Relaxed structures: F-43m TiPtSn(100) on P213 FeSi(100)

2 cells of TiPtSn(100) on 2 of FeSi(100), with [001] along [011]; the film is strained by +0.7% and +0.7% in the plane and −0.6% along its normal. The learned potential PET-MAD placed the film on the substrate, for up to three pairs of terminations. DFT then relaxed up to 6 Å on each side of the interface, with the rest of the substrate held and the rest of the film rigid, and the same atoms of each slab alone.

The interface (44 Fe, 16 Pt, 44 Si, 16 Sn and 16 Ti atoms), relaxed in r2SCAN+rVV10:
136
Lattice="4.3987 4.3987 0 -4.3987 4.3987 0 0 0 61.44" pbc="T T F"
Si -0.514 1.784 6.867
Fe 1.69 2.608 6.901
Si -0.514 6.183 6.867
Fe 1.69 7.007 6.901
Si -2.601 4.802 7.533
Si 1.798 4.802 7.533
Fe -0.46 3.939 7.743
Fe 3.939 3.939 7.743
Fe 0.48 1.694 8.974
Si -1.795 2.604 9.011
Si 2.604 2.604 9.011
Fe 0.48 6.093 8.974
Si 0.401 3.992 9.837
Si 0.401 8.391 9.837
Fe -1.707 4.891 9.929
Fe 2.691 4.891 9.929
Fe 1.706 2.692 11.127
Fe 1.706 7.09 11.127
Si -0.408 1.797 11.225
Si -0.408 6.195 11.225
Si -2.601 4.8 12.02
Si 1.798 4.8 12.02
Fe -0.497 3.902 12.116
Fe 3.902 3.902 12.116
Fe 0.497 1.703 13.322
Fe 0.497 6.101 13.322
Si -1.798 2.601 13.417
Si 2.601 2.601 13.417
Si -3.997 3.997 14.22
Si 0.401 3.997 14.22
Fe -1.703 4.895 14.315
Fe 2.696 4.895 14.315
Fe -2.696 2.696 15.521
Fe 1.703 2.696 15.521
Si -0.401 1.798 15.616
Si -0.401 6.197 15.616
Si -2.601 4.8 16.419
Si 1.798 4.8 16.419
Fe -0.497 3.902 16.514
Fe 3.902 3.902 16.514
Fe 0.497 1.703 17.72
Fe 0.497 6.101 17.72
Si -1.798 2.601 17.816
Si 2.601 2.601 17.816
Si -3.997 3.997 18.618
Si 0.401 3.997 18.618
Fe -1.703 4.895 18.714
Fe 2.696 4.895 18.714
Fe -2.696 2.696 19.92
Fe 1.703 2.696 19.92
Si -0.401 1.798 20.015
Si -0.401 6.197 20.015
Si -2.601 4.8 20.818
Si 1.798 4.8 20.818
Fe -0.497 3.902 20.913
Fe 3.902 3.902 20.913
Fe 0.497 1.703 22.119
Fe 0.497 6.101 22.119
Si -1.798 2.601 22.214
Si 2.601 2.601 22.214
Si -3.997 3.997 23.017
Si 0.401 3.997 23.017
Fe -1.703 4.895 23.112
Fe 2.696 4.895 23.112
Fe -2.696 2.696 24.318
Fe 1.703 2.696 24.318
Si -0.401 1.798 24.414
Si -0.401 6.197 24.414
Si -2.606 4.8 25.217
Si 1.796 4.8 25.223
Fe -0.491 3.904 25.309
Fe 3.905 3.905 25.306
Fe 0.495 1.711 26.507
Fe 0.495 6.108 26.509
Si -1.784 2.605 26.618
Si 2.579 2.625 26.594
Si -3.99 4.017 27.435
Si 0.394 4 27.463
Fe -1.721 4.893 27.465
Fe 2.699 4.913 27.492
Fe -2.65 2.718 28.703
Fe 1.719 2.651 28.703
Si -0.462 6.229 28.709
Si -0.403 1.766 28.98
Si 1.821 4.736 29.583
Si -2.682 4.881 29.601
Fe -0.552 3.912 29.696
Fe 3.918 3.944 29.661
Pt 0.46 6.198 30.868
Ti -1.634 1.873 31.802
Ti -1.855 6.237 31.869
Sn 0.358 3.883 32.135
Sn -4.027 4.135 32.104
Pt -1.842 4.072 33.603
Pt 2.567 4.051 33.596
Sn -1.859 1.86 35.065
Ti -4.056 4.071 35.113
Ti 0.344 4.062 35.117
Sn -1.853 6.264 35.084
Pt 0.344 1.867 36.626
Pt 0.344 6.265 36.626
Ti -1.855 1.867 38.162
Sn -4.054 4.066 38.162
Sn 0.344 4.066 38.162
Ti -1.855 6.265 38.162
Pt -1.855 4.066 39.698
Pt 2.544 4.066 39.698
Sn -1.855 1.867 41.234
Ti -4.054 4.066 41.234
Ti 0.344 4.066 41.234
Sn -1.855 6.265 41.234
Pt 0.344 1.867 42.77
Pt 0.344 6.265 42.77
Ti -1.855 1.867 44.306
Sn -4.054 4.066 44.306
Sn 0.344 4.066 44.306
Ti -1.855 6.265 44.306
Pt -1.855 4.066 45.842
Pt 2.544 4.066 45.842
Sn -1.855 1.867 47.377
Ti -4.054 4.066 47.377
Ti 0.344 4.066 47.377
Sn -1.855 6.265 47.377
Pt 0.344 1.867 48.913
Pt 0.344 6.265 48.913
Sn -4.05 4.065 50.411
Sn 0.349 4.067 50.411
Ti -1.853 1.868 50.476
Ti -1.851 6.268 50.475
Pt -1.853 4.069 51.972
Pt 2.546 4.068 51.971
Ti 0.351 3.969 53.359
Ti -4.049 4.167 53.359
Sn -1.545 6.267 53.687
Sn 2.253 6.269 53.69
Pt 0.356 1.869 54.634

The strained slab of F-43m TiPtSn(100) alone (16 Pt, 16 Sn and 16 Ti atoms), relaxed in r2SCAN+rVV10:
48
Lattice="4.3987 4.3987 0 -4.3987 4.3987 0 0 0 38.4" pbc="T T F"
Pt 0.356 6.301 7.303
Sn 0.356 3.845 8.321
Sn -4.043 4.358 8.321
Ti -1.902 1.902 8.573
Ti -1.785 6.301 8.573
Pt -1.843 4.102 10.026
Pt 2.556 4.101 10.026
Ti -4.042 4.102 11.505
Ti 0.357 4.102 11.505
Sn -1.842 1.902 11.553
Sn -1.844 6.301 11.553
Pt 0.356 1.903 13.055
Pt 0.356 6.301 13.055
Ti -1.843 1.903 14.591
Sn -4.043 4.102 14.591
Sn 0.356 4.102 14.591
Ti -1.843 6.301 14.591
Pt -1.843 4.102 16.127
Pt 2.555 4.102 16.127
Sn -1.843 1.903 17.663
Ti -4.043 4.102 17.663
Ti 0.356 4.102 17.663
Sn -1.843 6.301 17.663
Pt 0.356 1.903 19.199
Pt 0.356 6.301 19.199
Ti -1.843 1.903 20.735
Sn -4.043 4.102 20.735
Sn 0.356 4.102 20.735
Ti -1.843 6.301 20.735
Pt -1.843 4.102 22.271
Pt 2.555 4.102 22.271
Sn -1.843 1.903 23.807
Ti -4.043 4.102 23.807
Ti 0.356 4.102 23.807
Sn -1.843 6.301 23.807
Pt 0.356 1.903 25.343
Pt 0.356 6.301 25.343
Sn -4.038 4.101 26.84
Sn 0.361 4.103 26.841
Ti -1.841 1.904 26.905
Ti -1.839 6.304 26.904
Pt -1.842 4.105 28.401
Pt 2.558 4.104 28.4
Ti 0.362 4.005 29.789
Ti -4.037 4.202 29.788
Sn -1.533 6.303 30.117
Sn 2.265 6.305 30.12
Pt 0.368 1.905 31.064
